Relaxed structures: amorphous Zr75Ti25 oxide

A learned potential made each cell by melting and quenching, and DFT then relaxed it at 0 K.

A cell of the glass, with its volume free (O66Ti8Zr25), relaxed in r2SCAN+rVV10:
99
Lattice="10.7056 0 0 0 10.7056 0 0 0 10.7056" pbc="T T T"
O 7.233 4.997 0.138
O 4.551 4.183 0.156
O 5.382 1.9 0.389
O 7.804 0.152 0.566
Zr 2.512 8.195 0.572
O 0.962 0.312 0.717
O 2.126 3.984 0.668
Zr 6.902 6.948 0.823
Zr 5.767 10.59 0.893
O 0.542 8.193 1.038
O 8.013 2.787 1.13
Zr 1.563 2.101 1.283
Zr 6.169 3.686 1.372
O 8.85 7.152 1.421
Ti 3.42 5.26 1.482
O 6.241 8.664 1.697
O 5.241 5.825 1.824
Zr 8.818 1.09 2.157
O 2.595 6.763 2.212
O 2.493 9.332 2.287
O 10.634 2.248 2.422
O 9.771 10.117 2.61
O 4.71 10.55 2.602
Ti 0.582 9.199 2.739
O 2.841 1.6 2.764
O 7.031 0.397 2.976
O 2.8 4.371 2.964
O 7.469 5.429 3.046
O 5.274 3.669 3.208
O 10.538 5.074 3.377
Zr 9.13 6.66 3.454
O 0.309 7.614 3.637
Zr 6.204 9.228 3.719
Ti 3.206 10.476 3.683
O 8.519 2.183 3.907
Zr 1.67 5.936 3.936
Ti 5.908 5.408 3.98
O 8.093 8.311 4.061
O 1.308 10.181 4.184
Zr 3.557 2.852 4.318
Zr 10.384 3.208 4.257
O 5.65 7.23 4.339
O 4.406 9.405 4.747
Ti 7.177 1.212 4.847
O 5.512 1.87 5.032
O 1.641 3.751 4.999
O 3.435 5.89 5.034
O 2.916 1.028 5.233
O 7.194 10.159 5.401
O 10.553 1.618 5.578
O 6.262 4.724 5.592
O 9.089 6.622 5.579
O 9.438 3.993 5.815
O 0.937 6.134 5.948
Zr 4.315 7.61 5.933
O 2.476 8.308 6.009
Zr 1.194 0.229 6.085
Zr 8.564 8.554 6.16
O 3.905 3.473 6.263
O 10.567 9.29 6.389
O 7.643 2.022 6.513
Zr 5.875 3.134 6.794
Zr 2.393 4.77 6.783
O 6.916 7.496 7.009
Zr 9.912 5.543 7.122
Zr 9.573 2.453 7.308
Zr 1.148 7.958 7.412
O 3.845 6.261 7.5
O 4.849 8.867 7.643
O 0.566 3.832 7.676
O 2.294 10.246 7.826
O 0.208 1.022 7.944
O 7.933 9.663 7.873
O 9.778 7.438 8.013
O 4.861 1.594 8.2
O 8.704 4.208 8.243
O 1.274 6.088 8.304
Ti 6.585 8.401 8.504
O 5.649 3.997 8.595
Zr 4.171 10.43 8.653
O 3.03 4.035 8.769
O 8.523 1.765 9.121
Zr 4.577 5.616 9.213
Ti 8.164 0.018 9.441
O 1.322 8.56 9.444
Zr 0.955 0.002 9.467
O 6.161 10.187 9.528
Ti 4.207 2.644 9.62
Zr 1.182 4.553 9.69
O 5.618 7.208 9.801
O 9.796 9.869 9.769
O 2.794 1.509 9.901
O 7.886 7.968 9.944
Zr 8.852 3.799 10.22
O 10.113 5.567 10.204
O 0.016 2.953 10.338
Zr 9.873 7.709 10.251
O 2.985 6.299 10.481
O 3.823 9.678 10.531

A cell of the glass, with its volume free (O68Ti9Zr25), relaxed in r2SCAN+rVV10:
102
Lattice="10.7912 0 0 0 10.7912 0 0 0 10.7912" pbc="T T T"
O 0.691 2.518 0.147
Zr 7.638 0.108 0.521
O 3.265 9.663 0.547
Zr 1.708 5.225 0.591
O 5.667 4.113 0.656
O 10.135 4.705 0.659
O 6.376 7.502 0.718
Zr 10.393 8.524 0.706
O 9.386 1.228 0.817
O 0.529 10.39 0.811
Zr 4.283 7.887 0.987
O 3.348 6.257 1.131
O 0.725 6.918 1.16
O 5.892 0.724 1.257
O 2.825 1.539 1.413
O 7.955 3.132 1.833
Zr 9.85 3.01 1.875
O 9.074 7.363 1.963
Zr 2.033 10.212 2.252
O 7.577 9.787 2.368
Zr 6.195 3.741 2.491
O 1.304 4.71 2.558
Zr 7.202 7.676 2.608
O 2.872 8.363 2.747
O 5.305 8.609 2.744
O 0.297 8.851 2.71
O 3.994 3.989 2.949
Ti 3.505 2.095 3.002
Zr 10.765 6.44 3.014
Zr 5.674 10.632 2.994
O 6.464 5.695 3.162
O 3.589 0.201 3.445
O 9.562 4.908 3.449
O 5.397 1.997 3.511
O 0.826 0.379 3.619
O 9.953 2.369 3.809
O 2.106 2.746 3.97
Ti 2.673 4.761 4.018
O 1.688 6.448 4.31
Ti 3.064 7.778 4.428
O 7.209 3.525 4.485
O 4.091 6.187 4.455
Zr 10.656 9.506 4.587
O 10.038 7.49 4.661
O 7.047 7.574 4.817
O 6.426 0.068 4.867
Ti 0.726 1.77 4.959
Zr 9.136 3.844 5.082
Zr 6.059 5.594 5.193
O 1.783 9.07 5.183
O 4.369 9.088 5.498
O 8.613 9.394 5.505
Zr 6.413 2.023 5.713
O 5.139 3.797 5.74
O 10.461 0.367 5.875
O 0.181 3.389 5.939
O 2.633 4.254 5.929
Zr 6.401 9.089 6.002
O 2.08 1.211 6.067
O 8.006 5.425 6.096
Zr 8.945 7.258 6.314
O 8.468 2.184 6.383
Zr 3.09 10.374 6.481
O 4.601 1.399 6.698
O 5.283 6.95 6.727
Ti 3.785 3.199 6.956
O 10.534 6.123 7.033
O 7.068 0.062 7.249
Zr 9.151 10.459 7.187
O 10.179 8.713 7.395
Zr 1.103 4.502 7.453
O 2.464 6.333 7.594
O 7.501 8.248 7.602
O 2.103 9.085 7.723
O 6.483 2.758 7.819
O 4.404 4.602 8.11
O 2.301 3.008 8.182
Ti 4.329 6.507 8.183
Zr 0.871 7.498 8.196
Zr 8.486 2.586 8.424
O 4.053 10.367 8.395
O 10.168 3.768 8.482
Zr 5.758 0.718 8.713
O 9.765 0.892 8.781
O 5.961 6.221 9.235
O 0.791 5.639 9.427
Zr 5.879 4.118 9.54
O 7.962 4.273 9.533
Ti 2.731 9.515 9.508
O 1.78 0.477 9.558
O 4.683 2.205 9.57
O 3.865 7.868 9.559
O 9.111 6.89 9.651
Zr 7.272 7.915 9.675
O 7.364 1.516 9.805
Ti 9.673 5.143 9.774
O 6.393 9.821 9.825
O 1.03 8.513 9.924
Zr 2.793 2.238 10.195
Ti 0.07 0.929 10.374
O 3.042 4.119 10.486
O 8.752 9.281 10.543

A cell of the glass, with its volume free (O66Ti8Zr25), relaxed in r2SCAN+rVV10:
99
Lattice="10.5477 0 0 0 10.5477 0 0 0 10.5477" pbc="T T T"
Zr 8.906 8.452 0.226
Zr 3.726 0.608 0.848
O 7.397 7.06 0.768
Zr 3.378 7.931 0.798
O 2.182 2.119 0.882
O 4.979 9.582 1.056
O 9.667 1.098 1.331
Zr 8.79 3.122 1.28
O 9.544 5.062 1.346
O 6.837 3.909 1.417
O 1.712 4.893 1.418
O 4.742 2.419 1.476
Ti 3.219 3.811 1.545
O 1.74 8.26 1.831
O 9.701 7.605 1.881
O 7.81 9.773 2.035
O 4.44 4.81 2.483
O 4.41 7.628 2.602
Zr 1.153 1.411 2.674
O 10.421 2.957 2.7
Zr 8.257 6.309 2.663
O 2.847 0.254 2.752
Zr 5.844 9.325 2.818
O 7.905 2.309 3.041
Ti 8.644 0.443 3.11
Zr 5.875 3.174 3.087
O 5.75 0.889 3.254
O 2.446 3.213 3.268
Zr 0.728 4.7 3.282
Zr 0.5 8.314 3.276
O 10.376 10.307 3.26
O 6.764 7.55 3.417
O 6.785 4.946 3.848
O 9.289 4.927 3.891
Zr 5.058 6.283 3.991
O 1.271 6.533 4.05
O 9.16 7.531 4.243
O 7.443 10.016 4.494
O 4.659 9.602 4.703
O 1.515 1.284 4.851
O 1.713 8.965 4.88
O 9.276 1.476 4.951
Zr 8.467 3.438 4.985
O 4.488 4.324 5.008
Ti 2.886 10.407 5.022
Ti 5.769 0.776 5.142
Ti 7.802 8.289 5.143
O 6.502 2.542 5.21
O 0.937 4.001 5.166
O 4.052 1.505 5.263
O 3.805 7.094 5.37
Zr 2.797 3.164 5.511
O 6.308 7.425 5.816
Zr 1.825 7.132 6.006
Ti 0.075 1.415 6.269
O 10.461 6.122 6.374
O 7.648 4.452 6.624
O 9.716 3.194 6.741
Zr 4.748 8.51 6.741
O 8.708 8.619 6.733
O 6.093 10.379 6.736
Zr 5.648 4.078 6.758
O 2.338 5.293 6.788
O 3.127 10.049 6.832
O 0.424 10.456 7.012
O 1.519 2.561 7.109
Ti 0.561 4.492 7.113
O 3.849 3.298 7.443
O 0.699 7.995 7.639
O 3.142 7.701 7.808
O 5.228 5.735 7.878
Ti 9.703 7.093 7.895
O 8.81 1.202 8.005
Zr 7.53 9.744 8.057
O 6.341 2.775 8.177
Zr 8.356 3.378 8.412
O 9.753 5.138 8.421
O 5.84 8.53 8.457
Zr 1.673 9.589 8.522
Zr 3.316 5.763 8.766
O 1.596 4.375 8.924
O 8.112 7.777 8.861
Zr 2.652 2.535 8.963
O 1.314 1.03 9.18
O 7.145 4.748 9.524
Zr 6.448 6.654 9.489
O 4.335 1.536 9.653
Zr 9.776 0.915 9.814
O 10.118 7.047 9.805
O 10.518 9.548 9.828
O 8.035 10.138 9.946
O 9.957 3.151 10.003
O 2.106 6.652 10.124
Zr 5.853 3.06 10.206
O 3.846 4.084 10.168
O 2.87 9.613 10.217
O 7.707 2.179 10.273
Zr 0.378 5.331 10.342
O 4.63 6.694 10.263

A cell of the glass, with its volume free (O66Ti8Zr25), relaxed in r2SCAN+rVV10:
99
Lattice="10.5579 0 0 0 10.5579 0 0 0 10.5579" pbc="T T T"
Zr 9.974 0.219 0.04
O 5.607 2.42 0.146
O 7.097 8.103 0.306
Zr 0.982 8.036 0.351
O 8.888 1.936 0.462
O 5.677 10.531 0.696
O 9.255 4.683 0.803
O 1.042 3.279 0.854
Zr 4.746 8.548 0.885
Ti 4.197 1.175 1.271
O 3.326 9.891 1.281
Zr 7.106 1.359 1.424
Zr 5.353 4.731 1.385
O 9.643 7.558 1.471
O 8.364 10.183 1.538
O 3.622 3.457 1.563
O 0.404 9.908 1.666
O 4.466 6.613 1.892
O 7.464 6.249 2.047
O 6.98 3.487 2.111
Ti 7.797 8.11 2.083
O 1.587 7.681 2.313
O 2.88 1.291 2.64
O 5.413 1.522 2.708
Zr 1.725 3.008 2.696
Zr 8.611 4.57 2.75
O 6.09 8.71 2.659
Zr 2.074 10.046 3.031
O 10.304 3.655 3.314
O 1.987 4.984 3.285
Zr 9.405 0.046 3.41
O 7.894 1.435 3.368
Zr 3.047 6.637 3.445
Ti 10.474 7.617 3.361
O 0.567 1.192 3.503
O 8.769 8.606 3.638
O 3.604 8.729 3.638
O 5.241 4.577 3.67
O 9.67 6.061 3.828
Zr 6.335 2.551 4.294
O 0.475 9.209 4.253
Ti 5.378 8.423 4.357
O 7.533 4.239 4.731
O 1.322 6.975 4.826
O 1.986 3.065 4.861
Zr 0.521 4.822 4.925
O 4.426 6.834 4.932
O 6.811 7.236 4.958
O 2.314 10.552 5.129
Ti 5.827 5.515 5.163
O 9.396 0.455 5.379
O 4.553 2.213 5.434
O 5.465 9.874 5.369
Zr 0.696 1.508 5.629
O 10.13 3.172 5.951
Zr 4.02 0.436 6.136
O 7.37 1.981 6.077
O 4.663 4.63 6.316
Zr 1.18 8.764 6.286
Ti 3.136 3.538 6.431
O 9.6 5.567 6.393
O 1.818 4.838 6.622
Zr 8.141 7.292 6.587
O 10.035 7.974 6.843
Zr 8.291 3.781 6.876
O 6.948 5.512 6.88
O 7.513 9.245 7.018
O 2.253 1.888 7.052
O 0.482 0.043 7.186
Zr 8.508 0.574 7.216
O 2.919 9.456 7.421
O 1.833 7.299 7.733
O 4.609 6.808 7.866
Zr 0.375 5.894 7.97
O 4.286 0.801 8.096
O 9.065 2.283 8.178
O 6.503 3.315 8.185
O 3.873 3.441 8.334
Zr 5.345 5.014 8.467
Ti 3.444 7.92 8.538
O 6.806 0.67 8.621
O 7.769 7.269 8.585
Zr 2.109 0.55 8.683
O 9.07 4.837 8.758
Ti 5.542 1.936 8.897
Zr 6.967 9.141 9.035
O 1.127 4.4 9.134
O 8.874 9.957 9.216
O 4.939 8.859 9.415
O 0.572 1.582 9.563
O 10.418 6.896 9.702
O 1.099 9.637 9.734
Zr 9.974 3.338 9.901
O 3.135 1.565 10.25
Zr 2.738 3.613 10.18
O 4.125 5.074 10.211
O 6.569 5.277 10.233
O 2.918 7.615 10.334
Zr 8.369 6.256 10.36

A cell of the glass, with its volume free (O68Ti9Zr25), relaxed in r2SCAN+rVV10:
102
Lattice="10.8227 0 0 0 10.8227 0 0 0 10.8227" pbc="T T T"
O 4.597 9.638 0.04
O 3.805 7.208 0.07
O 2.6 3.39 0.159
O 2.009 0.853 0.343
O 5.278 4.817 0.429
O 10.568 9.6 0.378
O 7.886 9.738 0.48
Zr 6.069 0.079 0.682
Ti 9.473 3.486 0.676
Zr 3.389 5.241 0.766
Zr 8.807 7.942 0.901
Zr 6.95 5.325 1.253
Zr 3.527 1.997 1.428
O 9.088 5.306 1.434
Ti 4.166 8.378 1.418
Zr 1.241 10.357 1.818
O 0.196 3.589 1.897
O 1.751 5.988 1.959
O 5.498 1.498 2.055
O 8.653 2.519 2.051
O 7.255 7.21 2.231
O 2.564 8.645 2.164
O 10.812 0.874 2.313
O 5.498 9.34 2.436
O 3.675 3.785 2.457
O 4.216 6.67 2.498
O 9.969 7.564 2.481
O 3.148 0.434 2.726
Zr 10.704 5.515 2.664
O 6.463 4.264 2.959
Zr 7.156 2.257 3.346
Ti 2.586 6.945 3.44
Zr 10.522 2.382 3.531
O 7.003 0.29 3.572
O 0.553 9.625 3.67
Zr 4.969 0.163 3.844
Zr 6.584 8.051 4.009
Zr 4.668 4.517 4.078
O 10.121 4.384 4.231
O 0.664 6.719 4.196
Ti 10.372 8.33 4.205
O 5.33 2.335 4.518
O 1.305 2.286 4.631
O 2.869 5.53 4.576
O 5.642 6.352 4.568
O 8.5 8.431 4.627
O 8.707 2.231 4.746
O 2.53 8.133 5.004
O 5.204 9.221 5.003
O 3.874 0.374 5.611
O 7.901 5.397 5.626
Ti 2.663 9.812 5.86
Zr 9.242 4.001 6.139
O 5.087 4.417 6.136
O 10.675 8.062 6.107
O 9.288 10.468 6.109
Zr 1.405 6.639 6.2
O 6.631 0.371 6.281
Ti 6.363 5.861 6.29
O 1.261 10.726 6.297
Ti 8.431 1.119 6.443
O 6.789 7.779 6.406
Zr 1.414 1.918 6.598
Zr 5.266 1.997 6.634
O 3.347 2.71 6.647
O 10.242 2.287 6.743
O 7.291 2.844 6.777
O 10.818 5.279 6.759
Zr 8.803 8.648 6.815
Zr 5.55 9.556 7.122
O 3.206 6.238 7.153
O 3.327 9.222 7.475
Zr 3.661 4.325 7.893
O 4.848 0.407 8.13
O 8.781 7.018 8.137
O 1.649 3.612 8.192
O 8.867 4.261 8.222
O 6.302 5.712 8.169
O 8.458 1.218 8.308
O 7.358 9.267 8.292
O 1.052 7.199 8.366
O 5.313 3.116 8.478
O 1.861 1.098 8.615
O 5.18 8.04 8.612
O 9.998 9.614 8.65
Zr 10.257 5.66 8.765
Ti 6.955 7.306 8.809
Zr 7.326 2.954 8.919
Zr 3.237 7.436 8.918
Zr 3.329 0.026 9.474
O 3.12 5.43 9.517
Ti 0.328 8.626 9.621
O 2.131 9.087 9.838
Zr 1.147 2.592 9.892
Zr 9.002 0.149 9.979
O 10.727 4.313 10.212
O 7.248 1.25 10.377
O 10.204 7.168 10.366
O 10.057 1.834 10.487
O 7.373 6.927 10.539
O 4.511 1.276 10.62
O 7.804 3.923 10.679

A cell of the glass, with its volume free (O66Ti8Zr25), relaxed in r2SCAN+rVV10:
99
Lattice="10.5214 0 0 0 10.5214 0 0 0 10.5214" pbc="T T T"
Zr 0.15 4.368 0.037
O 4.42 5.627 0.114
O 4.332 9.539 0.062
Zr 5.368 7.638 0.253
O 8.86 8.062 0.385
O 7.018 6.243 0.517
Zr 0.34 7.821 0.635
O 1.964 9.109 0.556
O 10.116 10.443 0.63
O 6.385 0.834 0.74
O 3.561 1.23 0.722
O 10.454 2.418 0.657
O 1.614 6.094 0.754
Zr 8.033 9.885 0.818
O 6.493 3.67 1.055
Zr 3.192 3.154 1.452
Ti 3.236 10.105 1.525
O 9.568 4.782 1.778
O 3.94 7.627 1.802
O 6.384 8.682 1.829
Zr 7.489 5.245 2.209
Zr 10.514 1.175 2.279
O 8.258 0.853 2.422
Zr 6.478 2.039 2.445
O 3.538 4.868 2.498
Ti 2.626 6.383 2.468
O 1.862 2.443 2.635
O 0.997 7.617 2.573
O 9.338 9.132 2.728
O 1.649 10.49 2.661
O 4.538 2.309 3.024
O 4.197 10.045 3.131
O 6.05 6.147 3.339
Zr 5.181 8.151 3.523
O 9.852 2.822 3.586
O 6.985 3.71 3.557
Ti 10.143 4.647 3.673
O 1.333 5.249 3.749
O 8.831 5.968 3.85
Zr 0.431 8.879 4.028
Zr 3.106 1.198 4.127
O 3.291 7.219 4.14
Zr 8.179 10.043 4.207
O 10.138 0.382 4.333
O 6.695 1.041 4.457
O 6.945 8.495 4.459
Zr 5.756 4.646 4.961
O 2.08 9.903 5.068
O 1.634 1.975 5.331
O 9.409 8.475 5.301
Zr 7.913 6.967 5.522
O 1.096 7.284 5.528
Zr 10.192 2.008 5.56
O 10.492 4.232 5.706
O 3.713 4.288 5.659
Ti 2.895 8.292 5.687
Zr 1.957 5.316 5.774
O 5.752 6.487 5.83
O 4.592 8.877 5.759
O 3.962 1.343 5.946
O 7.598 4.954 5.901
O 8.267 0.085 6.264
Ti 6.838 1.525 6.254
O 5.866 3.087 6.37
O 8.407 2.57 6.571
O 3.274 6.808 6.805
Zr 2.224 0.669 7.07
O 9.133 6.452 7.217
O 7.185 8.209 7.221
O 0.153 1.038 7.294
Ti 4.124 3.155 7.317
Zr 9.005 4.368 7.378
Zr 5.151 7.59 7.37
O 1.919 9.038 7.354
Zr 0.374 7.571 7.513
O 6.347 0.526 7.75
O 1.249 5.562 7.716
O 2.58 2.55 7.85
Ti 7.932 9.83 7.92
O 4.224 4.797 8.235
O 3.857 10.354 8.278
O 9.437 8.716 8.394
O 10.111 3.325 8.842
O 7.755 4.751 8.895
O 6.11 6.579 8.87
O 5.171 2.639 9.084
O 3.898 7.657 9.127
O 1.581 0.286 9.195
Zr 8.132 7.026 9.227
O 8.447 0.484 9.343
Zr 2.78 5.848 9.322
O 1.404 7.644 9.291
Ti 2.64 9.241 9.301
Zr 10.333 1.239 9.414
Zr 5.273 0.646 9.567
O 6.792 9.029 9.65
Zr 5.895 4.551 9.709
O 9.924 6.131 9.797
O 2.17 3.936 10.327
